Relaxed structures: Bi3Se3O2

In Bi3Se3O2, every Bi atom was replaced by P, As or Sb. Each began in the structure of Bi3Se3O2, and the atoms and the lattice relaxed within its symmetry.

P3Se3O2 (I4/mmm), unstable to distortion according to a learned potential, relaxed in rev-vdW-DF2 (VASP):
{"group": "I4/mmm", "cell": {"a": 3.559, "c": 41.265}, "sites": [["O", "8g", 0, 0.5, 0.0877], ["P", "4e", 0, 0, 0.0615], ["P", "4e", 0, 0, 0.2027], ["P", "4e", 0, 0, 0.3869], ["Se", "4e", 0, 0, 0.1477], ["Se", "4e", 0, 0, 0.286], ["Se", "4e", 0, 0, 0.4714]]}

As3Se3O2 (I4/mmm), unstable to distortion according to a learned potential, relaxed in rev-vdW-DF2 (VASP):
{"group": "I4/mmm", "cell": {"a": 3.709, "c": 42.311}, "sites": [["As", "4e", 0, 0, 0.0606], ["As", "4e", 0, 0, 0.2041], ["As", "4e", 0, 0, 0.3862], ["O", "8g", 0, 0.5, 0.0871], ["Se", "4e", 0, 0, 0.1472], ["Se", "4e", 0, 0, 0.2843], ["Se", "4e", 0, 0, 0.4722]]}

Sb3Se3O2 (I4/mmm), unstable to distortion according to a learned potential, relaxed in rev-vdW-DF2 (VASP):
{"group": "I4/mmm", "cell": {"a": 3.943, "c": 43.748}, "sites": [["O", "8g", 0, 0.5, 0.0863], ["Sb", "4e", 0, 0, 0.0586], ["Sb", "4e", 0, 0, 0.2057], ["Sb", "4e", 0, 0, 0.386], ["Se", "4e", 0, 0, 0.1467], ["Se", "4e", 0, 0, 0.284], ["Se", "4e", 0, 0, 0.4729]]}

Sb3Se3O2 (I4/mmm), held on the lattice of Bi3Se3O2, relaxed in r2SCAN+D3(BJ) (VASP):
{"group": "I4/mmm", "cell": {"a": 4.016, "c": 44.761}, "sites": [["O", "8g", 0, 0.5, 0.0841], ["Sb", "4e", 0, 0, 0.0577], ["Sb", "4e", 0, 0, 0.1997], ["Sb", "4e", 0, 0, 0.3901], ["Se", "4e", 0, 0, 0.1429], ["Se", "4e", 0, 0, 0.29], ["Se", "4e", 0, 0, 0.4738]]}

Sb3Se3O2 (I4/mmm), held on the lattice of Bi3Se3O2, relaxed in rev-vdW-DF2 (VASP):
{"group": "I4/mmm", "cell": {"a": 4.041, "c": 45.029}, "sites": [["O", "8g", 0, 0.5, 0.0847], ["Sb", "4e", 0, 0, 0.0581], ["Sb", "4e", 0, 0, 0.2013], ["Sb", "4e", 0, 0, 0.3892], ["Se", "4e", 0, 0, 0.1439], ["Se", "4e", 0, 0, 0.2875], ["Se", "4e", 0, 0, 0.4735]]}
